Relaxed structures: P41212 SiO2(100) on F-43m CdSe(110)

3 cells of SiO2(100) on 4 of CdSe(110), with [011] along [1-10]; the film is strained by +2.9% and +0.7% in the plane and −0.4% along its normal. The learned potential PET-MAD placed the film on the substrate, for up to three pairs of terminations. DFT then relaxed up to 6 Å on each side of the interface, with the rest of the substrate held and the rest of the film rigid, and the same atoms of each slab alone.

The strained slab of P41212 SiO2(100) alone (96 O and 48 Si atoms), relaxed in r2SCAN+rVV10:
144
Lattice="8.6421 0 0 0 12.2218 0 0 0 32" pbc="T T F"
O 0.026 10.711 6.746
O 2.853 2.546 6.764
O 5.83 6.688 6.767
O 6.231 3.999 7.338
O 5.361 1.463 7.384
O 8.267 5.506 7.42
O 0.477 8.051 7.353
O 2.496 9.583 7.405
O 3.363 12.122 7.359
Si 3.666 1.544 7.569
Si 6.501 2.498 7.596
Si 6.571 5.634 7.574
Si 0.757 6.553 7.608
Si 0.799 9.691 7.566
Si 3.633 10.621 7.607
O 7.905 1.973 8.074
O 2.168 6.037 8.075
O 5.042 10.101 8.076
O 3.582 1.701 9.222
O 6.452 5.766 9.227
O 0.693 9.847 9.218
Si 8.501 1.742 9.59
Si 2.746 5.813 9.598
Si 5.626 9.884 9.597
O 0.286 0.218 9.842
O 1.124 2.694 9.814
O 4.005 6.771 9.825
O 6.884 10.843 9.822
O 3.171 4.289 9.854
O 6.055 8.362 9.857
Si 2.72 2.748 10.084
Si 5.601 6.822 10.088
Si 8.481 10.898 10.083
O 7.251 2.23 10.507
O 1.489 6.302 10.505
O 4.37 10.374 10.506
O 3 2.365 11.632
O 5.882 6.442 11.636
O 0.125 10.517 11.63
Si 6.742 2.384 12.04
Si 0.981 6.458 12.04
Si 3.862 10.532 12.04
O 5.451 1.436 12.239
O 8.332 5.51 12.239
O 2.57 9.584 12.239
O 6.289 3.901 12.355
O 0.527 7.975 12.355
O 3.408 12.049 12.355
Si 3.868 1.362 12.55
Si 6.748 5.436 12.55
Si 0.987 9.51 12.55
O 7.956 1.893 12.986
O 2.195 5.967 12.986
O 5.076 10.041 12.986
O 3.572 1.812 14.071
O 6.453 5.886 14.071
O 0.691 9.96 14.071
Si 8.476 1.77 14.508
Si 2.714 5.844 14.508
Si 5.595 9.918 14.508
O 1.123 2.721 14.706
O 4.003 6.795 14.706
O 6.884 10.869 14.706
O 0.289 0.253 14.824
O 3.169 4.327 14.824
O 6.05 8.401 14.824
Si 2.706 2.793 15.018
Si 5.587 6.867 15.018
Si 8.468 10.941 15.018
O 7.261 2.26 15.453
O 1.499 6.334 15.453
O 4.38 10.408 15.453
O 3.001 2.341 16.538
O 5.881 6.415 16.538
O 0.12 10.489 16.538
Si 6.742 2.384 16.976
Si 0.981 6.458 16.976
Si 3.862 10.532 16.976
O 5.451 1.436 17.174
O 8.332 5.51 17.174
O 2.57 9.584 17.174
O 6.289 3.901 17.291
O 0.527 7.975 17.291
O 3.408 12.049 17.291
Si 3.868 1.362 17.486
Si 6.748 5.436 17.486
Si 0.987 9.51 17.486
O 7.956 1.893 17.921
O 2.195 5.967 17.921
O 5.076 10.041 17.921
O 3.572 1.812 19.006
O 6.453 5.886 19.006
O 0.691 9.96 19.006
Si 8.476 1.77 19.443
Si 2.714 5.844 19.443
Si 5.595 9.918 19.443
O 1.123 2.721 19.641
O 4.003 6.795 19.641
O 6.884 10.869 19.641
O 0.289 0.253 19.76
O 3.169 4.327 19.76
O 6.05 8.401 19.76
Si 2.706 2.793 19.954
Si 5.587 6.867 19.954
Si 8.468 10.941 19.954
O 7.261 2.26 20.388
O 1.499 6.334 20.388
O 4.38 10.408 20.388
O 3.011 2.362 21.494
O 5.891 6.436 21.494
O 0.13 10.509 21.494
Si 6.775 2.386 21.921
Si 1.014 6.46 21.921
Si 3.894 10.534 21.921
O 5.474 1.441 22.129
O 8.354 5.515 22.129
O 2.593 9.589 22.129
O 6.286 3.906 22.195
O 0.525 7.98 22.195
O 3.405 12.054 22.195
Si 3.899 1.339 22.393
Si 6.78 5.413 22.393
Si 1.018 9.487 22.393
O 8.018 1.925 22.824
O 2.257 5.999 22.824
O 5.137 10.073 22.824
O 3.523 1.836 23.921
O 6.404 5.91 23.921
O 0.643 9.984 23.921
Si 2.57 3.015 24.349
Si 5.451 7.089 24.349
Si 8.332 11.163 24.349
Si 8.267 1.907 24.464
Si 2.505 5.981 24.464
Si 5.386 10.055 24.464
O 0.314 0.344 24.616
O 1.058 2.788 24.61
O 3.195 4.418 24.616
O 3.939 6.863 24.61
O 6.075 8.492 24.616
O 6.82 10.936 24.61
O 7.099 2.29 25.358
O 1.338 6.364 25.358
O 4.219 10.438 25.358

The interface (44 Cd, 96 O, 44 Se and 48 Si atoms), relaxed in r2SCAN+rVV10:
232
Lattice="8.6421 0 0 0 12.2218 0 0 0 56" pbc="T T F"
Se 2.166 1.693 6.586
Se 6.487 1.693 6.586
Se 2.166 7.804 6.586
Se 6.487 7.804 6.586
Cd 0.005 0.479 7.318
Cd 4.326 0.479 7.318
Cd 0.005 6.59 7.318
Cd 4.326 6.59 7.318
Cd 2.165 3.071 8.811
Cd 6.486 3.071 8.811
Cd 2.165 9.182 8.811
Cd 6.486 9.182 8.811
Se 0.004 4.598 8.981
Se 4.325 4.598 8.981
Se 0.004 10.708 8.981
Se 4.325 10.708 8.981
Se 2.165 1.574 11.048
Se 6.486 1.574 11.048
Se 2.165 7.685 11.048
Se 6.486 7.685 11.048
Cd 0.005 0.041 11.137
Cd 4.326 0.041 11.137
Cd 0.005 6.152 11.137
Cd 4.326 6.152 11.137
Cd 2.16 3.056 13.243
Cd 6.482 3.056 13.243
Se 0 4.583 13.243
Se 4.321 4.583 13.243
Cd 2.16 9.166 13.243
Cd 6.482 9.166 13.243
Se 0 10.694 13.243
Se 4.321 10.694 13.243
Cd 0 0 15.403
Cd 4.321 0 15.403
Se 2.16 1.528 15.403
Se 6.482 1.528 15.403
Cd 0 6.111 15.403
Cd 4.321 6.111 15.403
Se 2.16 7.639 15.403
Se 6.482 7.639 15.403
Cd 2.16 3.056 17.564
Cd 6.482 3.056 17.564
Se 0 4.583 17.564
Se 4.321 4.583 17.564
Cd 2.16 9.166 17.564
Cd 6.482 9.166 17.564
Se 0 10.694 17.564
Se 4.321 10.694 17.564
Cd 0 0 19.724
Cd 4.321 0 19.724
Se 2.16 1.528 19.724
Se 6.482 1.528 19.724
Cd 0 6.111 19.724
Cd 4.321 6.111 19.724
Se 2.16 7.639 19.724
Se 6.482 7.639 19.724
Cd 2.16 3.056 21.885
Cd 6.482 3.056 21.885
Se 0 4.583 21.885
Se 4.321 4.583 21.885
Cd 2.16 9.166 21.885
Cd 6.482 9.166 21.885
Se 0 10.694 21.885
Se 4.321 10.694 21.885
Cd 8.559 0.187 23.866
Cd 0.048 6.289 23.9
Cd 4.354 0.027 24.004
Se 2.176 1.534 24.02
Cd 4.333 6.11 24.027
Se 6.46 7.669 24.016
Se 2.228 7.718 24.189
Se 6.422 1.657 24.253
Se 8.631 4.532 25.845
Se 8.57 10.648 25.852
Cd 2.232 3.207 26.081
Se 4.199 10.681 26.136
Se 4.505 4.518 26.175
Cd 6.395 9.2 26.189
Cd 2.026 9.259 26.52
Cd 6.664 2.922 26.772
Cd 0.424 0.244 27.603
Cd 4.234 6.397 27.922
Cd 8.017 5.871 27.968
Cd 3.715 0.166 28.087
Se 2.031 2.103 28.416
Se 6.37 7.81 28.358
Se 6.414 0.328 28.527
Se 1.703 7.376 28.556
O 7.402 3.81 28.745
O 1.927 11.07 28.713
O 4.378 5.542 30.094
Si 7.42 3.361 30.268
Si 1.59 11.121 30.268
O 0.037 11.558 30.546
Si 7.433 0.369 30.571
O 7.971 1.885 30.693
Si 1.69 8.078 30.768
O 5.896 3.412 30.886
O 1.863 9.659 30.93
O 8.38 4.35 31.147
O 2.572 12.149 31.081
O 5.473 7.899 31.221
Si 4.689 4.363 31.255
Si 4.391 6.708 31.309
O 2.908 7.281 31.462
O 0.394 7.675 31.645
O 3.395 3.549 31.71
O 6.491 0.01 31.839
O 4.864 5.551 32.386
Si 2.998 12.203 32.641
Si 0.118 4.152 32.707
Si 5.975 8.284 32.727
O 6.481 9.801 32.853
O 4.268 11.228 32.866
O 1.245 3.039 33.018
Si 5.874 11.302 33.01
Si 2.851 2.964 33.123
Si 0.02 7.084 33.113
O 3.406 1.453 33.164
O 0.61 5.592 33.248
O 7.061 7.2 33.196
O 7.426 3.708 33.492
O 4.614 8.006 33.549
O 1.707 11.762 33.499
O 0.515 7.848 34.425
O 3.326 3.72 34.47
O 6.213 11.857 34.487
Si 6.983 3.634 35.033
Si 4.102 7.708 35.033
Si 1.222 11.781 35.033
O 8.572 0.508 35.232
O 5.692 4.582 35.232
O 2.811 8.656 35.232
O 6.529 2.116 35.349
O 3.649 6.19 35.349
O 0.768 10.264 35.349
Si 6.989 0.581 35.544
Si 4.108 4.655 35.544
Si 1.227 8.729 35.544
O 2.435 0.051 35.979
O 8.197 4.124 35.979
O 5.316 8.198 35.979
O 6.693 0.131 37.064
O 3.813 4.205 37.064
O 0.932 8.279 37.064
Si 2.955 0.174 37.501
Si 0.074 4.248 37.501
Si 5.835 8.322 37.501
O 1.363 3.297 37.699
O 7.125 7.371 37.699
O 4.244 11.444 37.699
O 3.41 1.691 37.818
O 0.529 5.765 37.818
O 6.291 9.838 37.818
Si 2.947 3.225 38.011
Si 0.066 7.299 38.011
Si 5.827 11.373 38.011
O 7.501 3.758 38.446
O 4.621 7.832 38.446
O 1.74 11.906 38.446
O 3.241 3.677 39.531
O 0.36 7.751 39.531
O 6.122 11.825 39.531
Si 6.983 3.634 39.969
Si 4.102 7.708 39.969
Si 1.222 11.781 39.969
O 8.572 0.508 40.167
O 5.692 4.582 40.167
O 2.811 8.656 40.167
O 6.529 2.116 40.284
O 3.649 6.19 40.284
O 0.768 10.264 40.284
Si 6.989 0.581 40.479
Si 4.108 4.655 40.479
Si 1.227 8.729 40.479
O 2.435 0.051 40.914
O 8.197 4.124 40.914
O 5.316 8.198 40.914
O 6.693 0.131 41.999
O 3.813 4.205 41.999
O 0.932 8.279 41.999
Si 2.955 0.174 42.436
Si 0.074 4.248 42.436
Si 5.835 8.322 42.436
O 1.363 3.297 42.635
O 7.125 7.371 42.635
O 4.244 11.444 42.635
O 3.41 1.691 42.753
O 0.529 5.765 42.753
O 6.291 9.838 42.753
Si 2.947 3.225 42.947
Si 0.066 7.299 42.947
Si 5.827 11.373 42.947
O 7.501 3.758 43.382
O 4.621 7.832 43.382
O 1.74 11.906 43.382
O 3.184 3.654 44.489
O 0.304 7.728 44.489
O 6.065 11.802 44.489
Si 6.836 3.614 44.832
Si 3.955 7.688 44.832
Si 1.074 11.762 44.832
O 8.491 0.565 44.955
O 5.61 4.639 44.955
O 2.73 8.713 44.955
O 6.369 2.106 45.1
O 3.488 6.179 45.1
O 0.608 10.253 45.1
Si 6.93 0.611 45.395
Si 4.05 4.685 45.395
Si 1.169 8.759 45.395
O 7.955 4.018 45.958
O 5.074 8.092 45.958
O 2.193 12.166 45.958
Si 3.441 0.305 46.832
Si 0.56 4.378 46.832
Si 6.321 8.452 46.832
O 6.771 0.255 46.941
O 3.89 4.329 46.941
O 1.009 8.402 46.941
O 3.684 1.777 47.224
O 1.543 3.222 47.165
O 0.804 5.851 47.224
O 7.304 7.296 47.165
O 6.565 9.925 47.224
O 4.424 11.37 47.165
Si 3.114 3.237 47.904
Si 0.233 7.311 47.904
Si 5.995 11.385 47.904
O 3.119 3.304 49.414
O 0.238 7.378 49.414
O 6 11.452 49.414

The strained slab of P41212 SiO2(100) alone (96 O and 48 Si atoms), relaxed in r2SCAN+rVV10:
144
Lattice="8.6421 0 0 0 12.2218 0 0 0 34.56" pbc="T T F"
O 7.446 3.64 6.876
O 4.467 5.54 8.155
O 1.54 9.51 8.203
Si 7.405 3.398 8.37
O 7.885 1.76 8.796
O 5.943 3.452 9.186
Si 4.421 6.755 9.255
O 2.964 7.437 9.256
Si 1.531 10.746 9.285
O 0.034 11.414 9.252
O 8.425 4.19 9.406
Si 4.722 4.443 9.386
O 5.508 7.964 9.386
O 2.575 11.98 9.395
Si 7.692 0.395 9.45
Si 1.743 8.425 9.459
O 3.416 3.654 9.924
O 0.466 7.613 9.985
O 6.437 0.052 10.327
O 4.805 5.699 10.48
O 1.866 9.697 10.52
Si 3.038 0.045 10.947
Si 5.926 8.22 10.942
Si 0.122 4.092 10.957
O 6.436 9.76 11.125
O 3.519 1.525 11.302
O 1.296 3.012 11.281
Si 2.912 3.036 11.324
O 4.23 11.232 11.28
Si 8.639 7.038 11.43
O 7.038 7.178 11.442
Si 5.819 11.212 11.429
O 0.56 5.538 11.549
O 7.452 3.631 11.782
O 4.583 8.016 11.811
O 1.686 11.987 11.79
O 3.359 3.732 12.72
O 0.483 7.815 12.75
O 6.213 11.766 12.875
Si 6.985 3.64 13.315
Si 4.104 7.714 13.315
Si 1.223 11.788 13.315
O 8.574 0.514 13.513
O 5.694 4.588 13.513
O 2.813 8.662 13.513
O 6.531 2.122 13.63
O 3.651 6.196 13.63
O 0.77 10.27 13.63
Si 6.991 0.587 13.825
Si 4.11 4.661 13.825
Si 1.229 8.735 13.825
O 2.437 0.057 14.26
O 8.199 4.13 14.26
O 5.318 8.204 14.26
O 6.695 0.137 15.345
O 3.814 4.211 15.345
O 0.934 8.285 15.345
Si 2.957 0.18 15.782
Si 0.076 4.254 15.782
Si 5.837 8.328 15.782
O 1.365 3.303 15.981
O 7.127 7.377 15.981
O 4.246 11.45 15.981
O 3.412 1.697 16.099
O 0.531 5.771 16.099
O 6.293 9.845 16.099
Si 2.949 3.231 16.293
Si 0.068 7.305 16.293
Si 5.829 11.379 16.293
O 7.503 3.764 16.727
O 4.623 7.838 16.727
O 1.742 11.912 16.727
O 3.243 3.683 17.813
O 0.362 7.757 17.813
O 6.124 11.831 17.813
Si 6.985 3.64 18.25
Si 4.104 7.714 18.25
Si 1.223 11.788 18.25
O 8.574 0.514 18.448
O 5.694 4.588 18.448
O 2.813 8.662 18.448
O 6.531 2.122 18.565
O 3.651 6.196 18.565
O 0.77 10.27 18.565
Si 6.991 0.587 18.76
Si 4.11 4.661 18.76
Si 1.229 8.735 18.76
O 2.437 0.057 19.195
O 8.199 4.13 19.195
O 5.318 8.204 19.195
O 6.695 0.137 20.28
O 3.814 4.211 20.28
O 0.934 8.285 20.28
Si 2.957 0.18 20.718
Si 0.076 4.254 20.718
Si 5.837 8.328 20.718
O 1.365 3.303 20.916
O 7.127 7.377 20.916
O 4.246 11.45 20.916
O 3.412 1.697 21.034
O 0.531 5.771 21.034
O 6.293 9.845 21.034
Si 2.949 3.231 21.228
Si 0.068 7.305 21.228
Si 5.829 11.379 21.228
O 7.503 3.764 21.663
O 4.623 7.838 21.663
O 1.742 11.912 21.663
O 3.186 3.66 22.77
O 0.306 7.734 22.77
O 6.067 11.808 22.77
Si 6.838 3.62 23.113
Si 3.957 7.694 23.113
Si 1.076 11.768 23.113
O 8.493 0.571 23.236
O 5.612 4.645 23.236
O 2.732 8.719 23.236
O 6.371 2.112 23.381
O 3.49 6.186 23.381
O 0.61 10.259 23.381
Si 6.932 0.617 23.677
Si 4.052 4.691 23.677
Si 1.171 8.765 23.677
O 7.957 4.024 24.239
O 5.076 8.098 24.239
O 2.195 12.172 24.239
Si 3.443 0.311 25.113
Si 0.562 4.385 25.113
Si 6.323 8.458 25.113
O 6.772 0.261 25.222
O 3.892 4.335 25.222
O 1.011 8.408 25.222
O 1.545 3.228 25.446
O 7.306 7.302 25.446
O 4.426 11.376 25.446
O 3.686 1.783 25.506
O 0.806 5.857 25.506
O 6.567 9.931 25.506
Si 3.116 3.243 26.186
Si 0.235 7.317 26.186
Si 5.997 11.391 26.186
O 3.121 3.31 27.696
O 0.24 7.384 27.696
O 6.002 11.458 27.696
